Relaxed structures from a DFT study of the Al-terminated θ-CuAl2(110) / 3.3 C atoms per nm² / Al2-terminated θ-CuAl2(110) junction

They can include metastable forms and reference structures, such as a clean host or a free molecule. Learned potentials proposed many of the starting structures, and made any amorphous part.

The stack (Al66C2Cu36), relaxed in r2SCAN under constraints:
104
Lattice="8.357 0 0 -4.0471 7.3117 0 0 0 38" pbc="T T F"
Al 3.536 1.273 6.5
Al -0.599 3.71 6.5
Al 3.624 6.147 6.5
Cu 1.425 0.054 7.27
Cu -0.642 1.273 7.27
Cu 5.647 2.492 7.27
Cu 3.58 3.71 7.27
Cu 1.512 4.929 7.27
Cu -0.555 6.147 7.27
Al 5.603 0.054 8.041
Al 1.469 2.492 8.041
Al -2.666 4.929 8.041
Al 0 0 9.392
Al 2.85 0.109 9.392
Al 4.222 2.437 9.392
Al -1.285 2.546 9.392
Al 0.088 4.874 9.392
Al 2.937 4.983 9.392
Al 5.603 0.054 10.744
Al 1.469 2.492 10.744
Al -2.666 4.929 10.744
Cu 1.432 0.046 11.519
Cu -0.631 1.28 11.499
Cu 5.643 2.487 11.489
Cu 3.58 3.701 11.51
Cu 1.51 4.925 11.497
Cu -0.552 6.152 11.498
Al -0.612 3.723 12.202
Al 3.62 6.148 12.193
Al 3.533 1.268 12.272
Al 6.281 1.203 13.56
Al 0.823 1.299 13.609
Al 2.18 3.643 13.608
Al 5.025 3.761 13.599
Al -1.93 6.07 13.641
Al 0.893 6.168 13.61
Al -0.495 3.684 14.845
Al 3.65 6.124 14.862
Al 3.616 1.165 14.982
Cu -0.627 1.236 15.617
Cu 5.685 2.466 15.697
Cu 3.613 3.634 15.726
Cu 1.643 4.95 15.76
Cu -0.45 6.067 15.771
Cu -2.592 7.275 15.808
Al 1.569 2.432 16.343
Al -2.53 4.812 16.35
Al 5.676 0.076 16.545
C 4.948 5.961 17.68
Al 4.173 2.379 17.906
Al 6.821 2.614 17.876
C 0.411 2.653 17.934
Al 0.249 4.733 17.912
Al 3.114 5.122 17.861
Al -1.043 7.294 17.909
Al 0.105 0.509 17.972
Al 5.712 0.147 19.265
Al -2.55 5.001 19.261
Al 1.623 2.517 19.491
Cu 3.679 3.77 20.026
Cu 1.667 5.029 20.038
Cu -0.436 6.141 20.039
Cu 1.557 0.109 20.145
Cu 5.735 2.58 20.075
Cu -0.575 1.313 20.207
Al 3.691 1.29 20.862
Al 3.732 6.195 20.911
Al -0.515 3.791 20.95
Al 6.353 1.274 22.241
Al 0.911 1.415 22.238
Al 2.274 3.741 22.191
Al 5.092 3.818 22.202
Al -1.863 6.124 22.206
Al 0.969 6.238 22.193
Al 3.651 1.324 23.57
Al -0.489 3.771 23.619
Al 3.738 6.193 23.594
Cu 1.538 0.107 24.314
Cu -0.53 1.326 24.314
Cu 5.76 2.544 24.314
Cu 3.693 3.763 24.314
Cu 1.625 4.982 24.314
Cu -0.442 6.2 24.314
Al 5.716 0.107 25.084
Al 1.581 2.544 25.084
Al -2.553 4.982 25.084
Al 0.113 0.053 26.436
Al 2.963 0.161 26.436
Al 4.335 2.49 26.436
Al -1.172 2.599 26.436
Al 0.2 4.927 26.436
Al 3.05 5.036 26.436
Al 5.716 0.107 27.787
Al 1.581 2.544 27.787
Al -2.553 4.982 27.787
Cu 1.538 0.107 28.557
Cu -0.53 1.326 28.557
Cu 5.76 2.544 28.557
Cu 3.693 3.763 28.557
Cu 1.625 4.982 28.557
Cu -0.442 6.2 28.557
Al 3.649 1.326 29.328
Al -0.486 3.763 29.328
Al 3.736 6.2 29.328

The stack (Al66C2Cu36), relaxed in r2SCAN under constraints:
104
Lattice="8.357 0 0 -4.0471 7.3117 0 0 0 38" pbc="T T F"
Al 3.536 1.273 6.5
Al -0.599 3.71 6.5
Al 3.624 6.147 6.5
Cu 1.425 0.054 7.27
Cu -0.642 1.273 7.27
Cu 5.647 2.492 7.27
Cu 3.58 3.71 7.27
Cu 1.512 4.929 7.27
Cu -0.555 6.147 7.27
Al 5.603 0.054 8.041
Al 1.469 2.492 8.041
Al -2.666 4.929 8.041
Al 0 0 9.392
Al 2.85 0.109 9.392
Al 4.222 2.437 9.392
Al -1.285 2.546 9.392
Al 0.088 4.874 9.392
Al 2.937 4.983 9.392
Al 5.603 0.054 10.744
Al 1.469 2.492 10.744
Al -2.666 4.929 10.744
Cu 1.426 0.061 11.495
Cu -0.642 1.269 11.498
Cu 5.644 2.479 11.505
Cu 3.577 3.71 11.498
Cu 1.506 4.938 11.486
Cu -0.561 6.147 11.492
Al -0.601 3.705 12.249
Al 3.53 1.267 12.27
Al 3.631 6.154 12.251
Al 2.083 3.6 13.529
Al 5.058 3.799 13.541
Al 6.3 1.22 13.622
Al 0.739 1.27 13.647
Al -1.961 6.147 13.607
Al 0.844 6.232 13.59
Al -0.55 3.658 14.945
Al 3.572 6.222 14.937
Al 3.487 1.186 15.008
Cu 3.556 3.661 15.504
Cu 1.541 4.935 15.611
Cu 5.571 2.43 15.706
Cu 1.374 0.057 15.845
Cu -0.559 6.06 15.782
Cu -0.678 1.323 15.852
Al -2.667 4.939 16.134
Al 1.477 2.515 16.53
Al 1.515 7.303 16.563
C 5.009 3.715 17.528
Al 3.14 4.905 17.683
Al 8.171 0.003 17.938
Al 0.161 4.65 17.884
Al -1.254 7.199 17.931
Al 6.765 2.558 17.986
Al 3.783 2.295 18.181
C 1.917 3.488 18.345
Al 5.441 4.689 19.342
Al 1.356 7.21 19.306
Al 1.225 2.263 19.733
Cu -0.761 5.88 20.017
Cu -2.814 7.146 20.024
Cu 7.476 1.142 20.087
Cu 1.346 4.773 20.166
Cu 5.377 2.267 20.257
Cu 3.359 3.54 20.358
Al 3.345 0.981 20.933
Al -0.889 3.545 20.924
Al 3.432 6.015 20.865
Al -2.176 5.936 22.222
Al 6.071 0.97 22.277
Al 0.521 1.057 22.26
Al 1.861 3.403 22.327
Al 4.831 3.611 22.333
Al 0.62 5.98 22.251
Al 3.29 1.048 23.622
Al -0.837 3.497 23.622
Al 3.388 5.937 23.607
Cu 7.476 1.056 24.369
Cu 5.408 2.275 24.369
Cu 3.341 3.494 24.369
Cu 1.274 4.712 24.369
Cu -0.794 5.931 24.369
Cu -2.861 7.149 24.369
Al 1.23 2.275 25.139
Al 5.452 4.712 25.139
Al 1.318 7.149 25.139
Al 3.984 2.221 26.49
Al 6.833 2.329 26.49
Al -0.151 4.658 26.49
Al 2.699 4.766 26.49
Al 4.071 7.095 26.49
Al -1.436 7.204 26.49
Al 1.23 2.275 27.842
Al 5.452 4.712 27.842
Al 1.318 7.149 27.842
Cu 7.476 1.056 28.612
Cu 5.408 2.275 28.612
Cu 3.341 3.494 28.612
Cu 1.274 4.712 28.612
Cu -0.794 5.931 28.612
Cu -2.861 7.149 28.612
Al 3.297 1.056 29.383
Al -0.837 3.494 29.383
Al 3.385 5.931 29.383

The stack (Al70C2Cu38), relaxed in r2SCAN under constraints:
110
Lattice="8.357 0 0 -4.0471 7.3117 0 0 0 38" pbc="T T F"
Al 3.536 1.273 6.5
Al -0.599 3.71 6.5
Al 3.624 6.147 6.5
Cu 1.425 0.054 7.27
Cu -0.642 1.273 7.27
Cu 5.647 2.492 7.27
Cu 3.58 3.71 7.27
Cu 1.512 4.929 7.27
Cu -0.555 6.147 7.27
Al 5.603 0.054 8.041
Al 1.469 2.492 8.041
Al -2.666 4.929 8.041
Al 0 0 9.392
Al 2.85 0.109 9.392
Al 4.222 2.437 9.392
Al -1.285 2.546 9.392
Al 0.088 4.874 9.392
Al 2.937 4.983 9.392
Al 5.603 0.054 10.744
Al 1.469 2.492 10.744
Al -2.666 4.929 10.744
Cu 1.43 0.048 11.512
Cu -0.639 1.276 11.507
Cu 5.643 2.493 11.508
Cu 3.583 3.705 11.499
Cu 1.511 4.935 11.484
Cu -0.562 6.152 11.515
Al -0.599 3.718 12.208
Al 3.624 6.142 12.19
Al 3.532 1.271 12.277
Al 6.245 1.219 13.583
Al 0.838 1.322 13.599
Al 2.149 3.671 13.574
Al 5.021 3.778 13.616
Al 0.852 6.191 13.614
Al -1.95 6.121 13.682
Al 3.662 6.156 14.844
Al -0.611 3.737 14.869
Al 3.555 1.216 15.003
Cu -0.644 1.277 15.556
Cu 3.561 3.663 15.681
Cu 1.527 4.938 15.675
Cu 5.645 2.477 15.796
Cu 1.422 0.048 15.866
Cu -0.504 6.137 15.89
Al 1.43 2.507 16.389
Al 5.694 0.058 16.533
Al -2.617 4.916 16.49
Al 3.219 5.249 17.498
Al 4.048 2.598 17.94
Al 2.874 0.024 18.041
Al 6.736 2.779 17.994
Al 0.29 4.726 17.984
Al 0.155 0.584 18.103
C 0.316 2.687 18.06
C 2.674 7.009 18.266
Al 5.262 0.628 19.249
Al 5.54 5.019 19.196
Al 1.75 2.5 19.369
Al 2.222 5.626 19.804
Cu 1.503 0.03 20.212
Cu 5.792 2.716 20.273
Al -0.389 6.02 20.611
Al 3.661 3.673 21.039
Al -0.545 1.253 21.117
Cu 3.658 1.179 21.548
Cu -0.479 3.665 21.659
Cu -2.494 4.91 21.661
Cu 3.795 6.115 21.661
Cu 1.657 7.294 21.668
Cu 1.598 2.4 21.762
Al 1.567 4.873 22.497
Al 5.744 2.441 22.681
Al -2.422 7.28 22.661
Al 7.133 0.038 23.795
Al 0.156 2.377 23.816
Al 3.022 2.487 23.806
Al 4.395 4.848 23.8
Al -1.123 4.926 23.812
Al 0.271 7.281 23.798
Al 1.635 4.891 25.171
Al 1.547 0.006 25.273
Al 5.761 2.451 25.285
Cu 5.723 0.011 25.918
Cu 3.656 1.229 25.918
Cu 1.588 2.448 25.918
Cu -0.479 3.666 25.918
Cu -2.546 4.885 25.918
Cu 3.743 6.104 25.918
Al -0.523 1.229 26.688
Al 3.7 3.666 26.688
Al -0.435 6.104 26.688
Al 2.231 1.175 28.04
Al 5.081 1.283 28.04
Al -1.904 3.612 28.04
Al 0.946 3.721 28.04
Al 2.319 6.049 28.04
Al -3.189 6.158 28.04
Al -0.523 1.229 29.391
Al 3.7 3.666 29.391
Al -0.435 6.104 29.391
Cu 5.723 0.011 30.162
Cu 3.656 1.229 30.162
Cu 1.588 2.448 30.162
Cu -0.479 3.666 30.162
Cu -2.546 4.885 30.162
Cu 3.743 6.104 30.162
Al 1.545 0.011 30.932
Al 5.767 2.448 30.932
Al 1.632 4.885 30.932

The stack (Al66C2Cu36), relaxed in r2SCAN under constraints:
104
Lattice="8.357 0 0 -4.0471 7.3117 0 0 0 38" pbc="T T F"
Al 3.536 1.273 6.5
Al -0.599 3.71 6.5
Al 3.624 6.147 6.5
Cu 1.425 0.054 7.27
Cu -0.642 1.273 7.27
Cu 5.647 2.492 7.27
Cu 3.58 3.71 7.27
Cu 1.512 4.929 7.27
Cu -0.555 6.147 7.27
Al 5.603 0.054 8.041
Al 1.469 2.492 8.041
Al -2.666 4.929 8.041
Al 0 0 9.392
Al 2.85 0.109 9.392
Al 4.222 2.437 9.392
Al -1.285 2.546 9.392
Al 0.088 4.874 9.392
Al 2.937 4.983 9.392
Al 5.603 0.054 10.744
Al 1.469 2.492 10.744
Al -2.666 4.929 10.744
Cu 1.42 0.053 11.494
Cu -0.646 1.274 11.504
Cu 5.651 2.5 11.512
Cu 3.577 3.724 11.489
Cu 1.509 4.926 11.506
Cu -0.556 6.135 11.506
Al 3.532 1.283 12.179
Al -0.593 3.704 12.289
Al 3.612 6.153 12.263
Al 6.279 1.213 13.61
Al 0.782 1.359 13.582
Al 2.164 3.69 13.633
Al 4.958 3.783 13.592
Al -1.973 6.067 13.594
Al 0.874 6.203 13.616
Al 3.397 1.303 14.824
Al -0.612 3.783 15.025
Al 3.629 6.15 14.963
Cu 1.408 0.048 15.641
Cu -0.631 1.316 15.695
Cu -0.531 6.215 15.709
Cu 3.575 3.744 15.834
Cu 1.5 4.915 15.772
Al 5.563 2.457 15.954
Al 1.622 7.209 16.543
Al 1.366 2.547 16.568
Al -2.634 5.064 16.614
C 5.387 1.484 17.718
Al -1.075 7.122 17.895
Al 0.186 0.327 17.967
Cu 0.201 4.905 17.985
Al 2.975 5.186 17.965
Al -1.306 2.738 18.145
C 2.02 1.499 18.205
Al 3.781 2.527 18.159
Al 5.656 0.376 19.389
Al -2.597 5.169 19.386
Al 1.333 2.887 19.466
Cu 1.52 0.369 20.141
Cu -0.633 1.529 20.247
Cu 3.608 3.986 20.159
Cu 1.576 5.247 20.152
Cu -0.473 6.415 20.182
Cu 5.66 2.811 20.333
Al 3.699 6.425 20.883
Al -0.591 4.026 20.995
Al 3.615 1.537 21.077
Al 6.315 1.486 22.349
Al 0.828 1.628 22.301
Al 2.194 3.953 22.299
Al 5.022 4.125 22.346
Al -1.916 6.419 22.289
Al 0.902 6.459 22.313
Al 3.657 6.449 23.631
Al 3.564 1.574 23.734
Al -0.556 4.01 23.685
Cu 1.456 0.356 24.418
Cu -0.612 1.575 24.418
Cu 5.678 2.793 24.418
Cu 3.611 4.012 24.418
Cu 1.543 5.231 24.418
Cu -0.524 6.449 24.418
Al 5.634 0.356 25.188
Al 1.5 2.793 25.188
Al -2.635 5.231 25.188
Al 0.031 0.302 26.54
Al 2.881 0.411 26.54
Al 4.253 2.739 26.54
Al -1.254 2.848 26.54
Al 0.119 5.176 26.54
Al 2.968 5.285 26.54
Al 5.634 0.356 27.891
Al 1.5 2.793 27.891
Al -2.635 5.231 27.891
Cu 1.456 0.356 28.661
Cu -0.612 1.575 28.661
Cu 5.678 2.793 28.661
Cu 3.611 4.012 28.661
Cu 1.543 5.231 28.661
Cu -0.524 6.449 28.661
Al 3.567 1.575 29.432
Al -0.568 4.012 29.432
Al 3.655 6.449 29.432

The stack (Al68C2Cu37), relaxed in r2SCAN under constraints:
107
Lattice="8.357 0 0 -4.0471 7.3117 0 0 0 38" pbc="T T F"
Al 3.536 1.273 6.5
Al -0.599 3.71 6.5
Al 3.624 6.147 6.5
Cu 1.425 0.054 7.27
Cu -0.642 1.273 7.27
Cu 5.647 2.492 7.27
Cu 3.58 3.71 7.27
Cu 1.512 4.929 7.27
Cu -0.555 6.147 7.27
Al 5.603 0.054 8.041
Al 1.469 2.492 8.041
Al -2.666 4.929 8.041
Al 0 0 9.392
Al 2.85 0.109 9.392
Al 4.222 2.437 9.392
Al -1.285 2.546 9.392
Al 0.088 4.874 9.392
Al 2.937 4.983 9.392
Al 5.603 0.054 10.744
Al 1.469 2.492 10.744
Al -2.666 4.929 10.744
Cu 1.415 0.031 11.519
Cu -0.641 1.27 11.502
Cu 5.655 2.515 11.523
Cu 3.59 3.725 11.521
Cu 1.511 4.926 11.487
Cu -0.564 6.133 11.51
Al 3.535 1.273 12.13
Al -0.596 3.714 12.238
Al 3.62 6.137 12.245
Al 6.237 1.216 13.58
Al 0.831 1.327 13.585
Al 2.179 3.675 13.61
Al 0.856 6.175 13.596
Al 4.99 3.737 13.714
Al -1.975 6.102 13.677
Al 3.542 1.276 14.747
Al -0.687 3.742 14.904
Al 3.715 6.108 14.911
Cu -0.653 1.277 15.512
Cu 1.53 4.933 15.673
Cu -0.499 6.248 15.784
Cu 1.445 0.109 15.943
Cu 3.513 3.563 15.875
Cu 5.622 2.432 15.991
Al 5.818 0 16.423
Al 1.235 2.545 16.406
Al -2.646 4.926 16.53
Al 3.44 1.067 17.407
Al -0.121 4.62 17.631
Al 3.212 5.335 17.617
Al 0.606 0.596 18.334
Al 6.67 1.949 18.337
C 0.253 2.741 18.329
Cu 4.492 3.236 18.336
C 2.871 7.179 18.342
Al 1.044 6.603 19.04
Al 2.033 3.329 19.055
Al -2.475 5.206 19.262
Al 3.602 1.347 20.141
Al -0.395 3.64 20.249
Al 3.518 6.414 20.265
Cu 1.441 0.101 20.728
Cu 5.74 2.631 20.682
Cu 3.727 3.925 20.8
Cu -0.561 6.143 20.888
Cu 1.571 5.001 20.994
Cu -0.597 1.37 21.155
Al 5.587 0.205 21.77
Al 1.599 2.521 21.763
Al -2.613 5.01 21.919
Al 2.897 0.189 23.001
Al 4.295 2.552 22.967
Al 0.078 0.047 23.082
Al -1.254 2.681 23.087
Al 0.156 4.986 23.068
Al 2.99 5.041 23.055
Al 5.651 0.144 24.439
Al 1.541 2.581 24.433
Al -2.609 5.017 24.531
Cu 1.482 0.143 25.159
Cu -0.585 1.362 25.159
Cu 5.705 2.58 25.159
Cu 3.637 3.799 25.159
Cu 1.57 5.017 25.159
Cu -0.497 6.236 25.159
Al 3.593 1.362 25.93
Al -0.541 3.799 25.93
Al 3.681 6.236 25.93
Al 6.347 1.307 27.281
Al 0.84 1.416 27.281
Al 2.212 3.744 27.281
Al 5.062 3.853 27.281
Al -1.922 6.182 27.281
Al 0.927 6.29 27.281
Al 3.593 1.362 28.633
Al -0.541 3.799 28.633
Al 3.681 6.236 28.633
Cu 1.482 0.143 29.403
Cu -0.585 1.362 29.403
Cu 5.705 2.58 29.403
Cu 3.637 3.799 29.403
Cu 1.57 5.017 29.403
Cu -0.497 6.236 29.403
Al 5.661 0.143 30.173
Al 1.526 2.58 30.173
Al -2.609 5.017 30.173

The stack (Al64C2Cu35), relaxed in r2SCAN under constraints:
101
Lattice="8.357 0 0 -4.0471 7.3117 0 0 0 38" pbc="T T F"
Al 3.536 1.273 6.5
Al -0.599 3.71 6.5
Al 3.624 6.147 6.5
Cu 1.425 0.054 7.27
Cu -0.642 1.273 7.27
Cu 5.647 2.492 7.27
Cu 3.58 3.71 7.27
Cu 1.512 4.929 7.27
Cu -0.555 6.147 7.27
Al 5.603 0.054 8.041
Al 1.469 2.492 8.041
Al -2.666 4.929 8.041
Al 0 0 9.392
Al 2.85 0.109 9.392
Al 4.222 2.437 9.392
Al -1.285 2.546 9.392
Al 0.088 4.874 9.392
Al 2.937 4.983 9.392
Al 5.603 0.054 10.744
Al 1.469 2.492 10.744
Al -2.666 4.929 10.744
Cu 5.643 2.477 11.449
Cu 1.442 0.079 11.46
Cu -0.635 1.275 11.522
Cu 3.569 3.716 11.49
Cu 1.514 4.926 11.52
Cu -0.546 6.131 11.47
Al 3.548 1.27 12.247
Al -0.598 3.697 12.337
Al 3.623 6.159 12.321
Al 5.09 3.705 13.508
Al -2.09 6.096 13.476
Al 6.316 1.164 13.581
Al 0.796 1.38 13.612
Al 0.773 6.147 13.627
Al 2.223 3.75 13.662
Al 3.787 1.179 15.006
Al -0.26 3.72 15.286
Al 3.05 6.181 15.328
Cu 3.762 3.647 15.509
Cu -0.788 6.16 15.477
Cu -3.014 7.258 15.545
Cu 5.945 2.495 15.593
Cu 1.731 2.316 15.897
Al -2.713 4.913 16.308
C 0.713 3.489 17.194
C 2.284 6.324 17.21
Al 0.395 5.468 17.397
Al 2.652 0.16 17.508
Al 2.704 4.407 17.522
Al 4.361 2.338 17.573
Al -1.13 2.741 17.691
Al 4.092 7.103 17.663
Al 5.649 0.03 18.845
Al 1.39 2.456 18.856
Al -2.686 4.887 19.017
Cu 1.401 0.026 19.691
Cu -0.653 1.239 19.705
Cu 5.643 2.436 19.728
Cu 3.534 3.63 19.717
Cu -0.535 6.135 19.661
Cu 1.496 4.888 19.888
Al 3.519 1.22 20.457
Al -0.619 3.689 20.546
Al 3.614 6.099 20.537
Al 0.756 1.254 21.844
Al 4.995 3.727 21.832
Al -1.975 6.068 21.816
Al 6.308 1.204 21.852
Al 2.148 3.563 21.886
Al 0.855 6.213 21.874
Al 3.536 1.232 23.217
Al -0.603 3.67 23.223
Al 3.632 6.109 23.216
Cu 1.426 0.015 23.956
Cu -0.641 1.234 23.956
Cu 5.648 2.452 23.956
Cu 3.581 3.671 23.956
Cu 1.514 4.89 23.956
Cu -0.554 6.108 23.956
Al 5.605 0.015 24.726
Al 1.47 2.452 24.726
Al -2.665 4.89 24.726
Al 2.851 0.069 26.078
Al 4.224 2.398 26.078
Al -1.284 2.507 26.078
Al 0.089 4.835 26.078
Al 2.939 4.944 26.078
Al 4.311 7.272 26.078
Al 5.605 0.015 27.429
Al 1.47 2.452 27.429
Al -2.665 4.89 27.429
Cu 1.426 0.015 28.199
Cu -0.641 1.234 28.199
Cu 5.648 2.452 28.199
Cu 3.581 3.671 28.199
Cu 1.514 4.89 28.199
Cu -0.554 6.108 28.199
Al 3.537 1.234 28.97
Al -0.597 3.671 28.97
Al 3.625 6.108 28.97

One of the parted halves (Al35C2Cu18), relaxed in r2SCAN with the first 21 atoms held:
55
Lattice="8.357 0 0 -4.0471 7.3117 0 0 0 38" pbc="T T F"
Al 3.536 1.273 6.5
Al -0.599 3.71 6.5
Al 3.624 6.147 6.5
Cu 1.425 0.054 7.27
Cu -0.642 1.273 7.27
Cu 5.647 2.492 7.27
Cu 3.58 3.71 7.27
Cu 1.512 4.929 7.27
Cu -0.555 6.147 7.27
Al 5.603 0.054 8.041
Al 1.469 2.492 8.041
Al -2.666 4.929 8.041
Al 0 0 9.392
Al 2.85 0.109 9.392
Al 4.222 2.437 9.392
Al -1.285 2.546 9.392
Al 0.088 4.874 9.392
Al 2.937 4.983 9.392
Al 5.603 0.054 10.744
Al 1.469 2.492 10.744
Al -2.666 4.929 10.744
Cu 1.436 0.066 11.489
Cu -0.651 1.257 11.521
Cu 5.636 2.476 11.521
Cu 3.582 3.698 11.486
Cu 1.517 4.932 11.505
Cu -0.548 6.17 11.499
Al -0.611 3.716 12.136
Al 3.638 6.131 12.234
Al 3.533 1.284 12.326
Al 0.787 1.328 13.6
Al 2.176 3.645 13.604
Al 4.948 3.743 13.64
Al -2.004 6.076 13.592
Al 0.868 6.184 13.616
Al 6.268 1.243 13.654
Al -0.716 3.776 14.771
Al 3.612 6.14 14.896
Al 3.521 1.253 15.111
Cu 1.393 0.035 15.656
Cu -0.666 1.435 15.672
Cu 1.44 4.846 15.689
Cu -0.577 6.107 15.727
Cu 5.563 2.514 15.828
Cu 3.544 3.767 15.824
Al 1.566 7.26 16.403
Al 1.542 2.415 16.559
Al -2.677 5.087 16.613
Al -0.234 4.154 17.595
Al 0.072 0.137 17.705
C -0.038 2.159 17.732
Al 2.351 5.118 18.1
Al 4.433 3.359 18.178
C 2.506 7.042 18.169
Al 6.441 1.694 18.275

One of the parted halves (Al31Cu18), relaxed in r2SCAN with the first 27 atoms held:
49
Lattice="8.357 0 0 -4.0471 7.3117 0 0 0 38" pbc="T T F"
Cu 1.423 0.054 24.392
Cu -0.644 1.272 24.392
Cu 5.646 2.491 24.392
Cu 3.578 3.71 24.392
Cu 1.511 4.928 24.392
Cu -0.556 6.147 24.392
Al 5.602 0.054 25.163
Al 1.467 2.491 25.163
Al -2.668 4.928 25.163
Al 8.356 0 26.514
Al 2.848 0.108 26.514
Al 4.221 2.437 26.514
Al -1.286 2.545 26.514
Al 0.086 4.874 26.514
Al 2.936 4.983 26.514
Al 5.602 0.054 27.866
Al 1.467 2.491 27.866
Al -2.668 4.928 27.866
Cu 1.423 0.054 28.636
Cu -0.644 1.272 28.636
Cu 5.646 2.491 28.636
Cu 3.578 3.71 28.636
Cu 1.511 4.928 28.636
Cu -0.556 6.147 28.636
Al 3.535 1.272 29.406
Al -0.6 3.71 29.406
Al 3.622 6.147 29.406
Al 3.535 1.276 18.648
Al 5.65 0.033 19.613
Al 1.422 2.525 19.612
Al -2.666 4.935 19.756
Cu 1.471 0.111 20.117
Cu 5.601 2.446 20.117
Cu 3.558 3.65 20.117
Cu -0.533 6.219 20.117
Cu -0.642 1.279 20.212
Cu 1.513 4.934 20.212
Al -0.611 3.723 20.857
Al 3.636 6.146 20.857
Al 3.536 1.279 21.237
Al 6.297 1.238 22.295
Al 0.773 1.312 22.297
Al 2.165 3.674 22.295
Al 4.993 3.749 22.277
Al -1.969 6.114 22.276
Al 0.858 6.189 22.297
Al -0.59 3.704 23.605
Al 3.613 6.153 23.606
Al 3.535 1.272 23.789

One of the parted halves (Al36C2Cu18), relaxed in r2SCAN with the first 21 atoms held:
56
Lattice="8.357 0 0 -4.0471 7.3117 0 0 0 38" pbc="T T F"
Al 3.536 1.273 6.5
Al -0.599 3.71 6.5
Al 3.624 6.147 6.5
Cu 1.425 0.054 7.27
Cu -0.642 1.273 7.27
Cu 5.647 2.492 7.27
Cu 3.58 3.71 7.27
Cu 1.512 4.929 7.27
Cu -0.555 6.147 7.27
Al 5.603 0.054 8.041
Al 1.469 2.492 8.041
Al -2.666 4.929 8.041
Al 0 0 9.392
Al 2.85 0.109 9.392
Al 4.222 2.437 9.392
Al -1.285 2.546 9.392
Al 0.088 4.874 9.392
Al 2.937 4.983 9.392
Al 5.603 0.054 10.744
Al 1.469 2.492 10.744
Al -2.666 4.929 10.744
Cu 1.425 0.054 11.504
Cu -0.648 1.254 11.526
Cu 5.64 2.474 11.497
Cu 3.58 3.71 11.487
Cu 1.52 4.946 11.497
Cu -0.549 6.167 11.526
Al -0.599 3.71 12.154
Al 3.522 1.293 12.275
Al 3.638 6.127 12.275
Al 6.284 1.232 13.628
Al 0.799 1.359 13.603
Al 2.196 3.671 13.598
Al 4.964 3.748 13.598
Al -1.996 6.06 13.602
Al 0.877 6.187 13.628
Al -0.598 3.709 14.808
Al 3.55 1.217 14.963
Al 3.61 6.202 14.963
Cu 1.425 0.054 15.637
Cu -0.637 1.41 15.743
Cu 5.622 2.525 15.668
Cu 1.538 4.894 15.669
Cu -0.56 6.009 15.743
Cu 3.58 3.71 15.847
Al 5.604 0.053 16.395
Al 1.613 2.365 16.52
Al 5.548 5.056 16.52
Al 4.218 2.094 17.808
C 0.089 2.317 17.8
C -1.285 5.101 17.8
Al 2.943 5.323 17.808
Al 0.095 0.331 17.873
Al 6.639 3.068 17.936
Al 0.521 4.35 17.939
Al -1.294 7.087 17.873

One of the parted halves (Al30Cu18), relaxed in r2SCAN with the first 27 atoms held:
48
Lattice="8.357 0 0 -4.0471 7.3117 0 0 0 38" pbc="T T F"
Cu 1.423 0.054 24.392
Cu -0.644 1.272 24.392
Cu 5.646 2.491 24.392
Cu 3.578 3.71 24.392
Cu 1.511 4.928 24.392
Cu -0.556 6.147 24.392
Al 5.602 0.054 25.163
Al 1.467 2.491 25.163
Al -2.668 4.928 25.163
Al 8.356 0 26.514
Al 2.848 0.108 26.514
Al 4.221 2.437 26.514
Al -1.286 2.545 26.514
Al 0.086 4.874 26.514
Al 2.936 4.983 26.514
Al 5.602 0.054 27.866
Al 1.467 2.491 27.866
Al -2.668 4.928 27.866
Cu 1.423 0.054 28.636
Cu -0.644 1.272 28.636
Cu 5.646 2.491 28.636
Cu 3.578 3.71 28.636
Cu 1.511 4.928 28.636
Cu -0.556 6.147 28.636
Al 3.535 1.272 29.406
Al -0.6 3.71 29.406
Al 3.622 6.147 29.406
Al 5.602 0.054 19.709
Al 1.467 2.491 19.71
Al -2.668 4.928 19.709
Cu 1.423 0.054 20.195
Cu -0.644 1.273 20.195
Cu 5.646 2.491 20.195
Cu 3.578 3.71 20.195
Cu 1.511 4.928 20.195
Cu -0.557 6.147 20.195
Al 3.535 1.273 20.89
Al -0.6 3.71 20.891
Al 3.622 6.147 20.89
Al 6.299 1.237 22.305
Al 0.77 1.309 22.305
Al 2.164 3.674 22.305
Al 4.992 3.746 22.305
Al -1.97 6.111 22.305
Al 0.858 6.183 22.305
Al 3.534 1.272 23.633
Al -0.6 3.709 23.633
Al 3.622 6.147 23.633

One of the parted halves (Al30Cu18), relaxed in r2SCAN with the first 21 atoms held:
48
Lattice="8.357 0 0 -4.0471 7.3117 0 0 0 38" pbc="T T F"
Al 3.536 1.273 6.5
Al -0.599 3.71 6.5
Al 3.624 6.147 6.5
Cu 1.425 0.054 7.27
Cu -0.642 1.273 7.27
Cu 5.647 2.492 7.27
Cu 3.58 3.71 7.27
Cu 1.512 4.929 7.27
Cu -0.555 6.147 7.27
Al 5.603 0.054 8.041
Al 1.469 2.492 8.041
Al -2.666 4.929 8.041
Al 0 0 9.392
Al 2.85 0.109 9.392
Al 4.222 2.437 9.392
Al -1.285 2.546 9.392
Al 0.088 4.874 9.392
Al 2.937 4.983 9.392
Al 5.603 0.054 10.744
Al 1.469 2.492 10.744
Al -2.666 4.929 10.744
Cu 1.425 0.054 11.485
Cu -0.643 1.273 11.485
Cu 5.647 2.492 11.485
Cu 3.58 3.71 11.485
Cu 1.512 4.929 11.485
Cu -0.555 6.147 11.485
Al 3.536 1.273 12.259
Al -0.599 3.71 12.259
Al 3.624 6.147 12.259
Al 6.3 1.237 13.577
Al 0.771 1.308 13.578
Al 2.165 3.674 13.578
Al 4.993 3.746 13.578
Al -1.969 6.112 13.578
Al 0.858 6.183 13.578
Al 3.535 1.272 14.997
Al -0.6 3.71 14.997
Al 3.623 6.147 14.996
Cu 1.424 0.054 15.689
Cu -0.644 1.273 15.689
Cu 5.646 2.491 15.689
Cu 3.579 3.71 15.689
Cu 1.512 4.928 15.689
Cu -0.556 6.147 15.689
Al 5.603 0.054 16.174
Al 1.468 2.491 16.174
Al -2.667 4.928 16.174
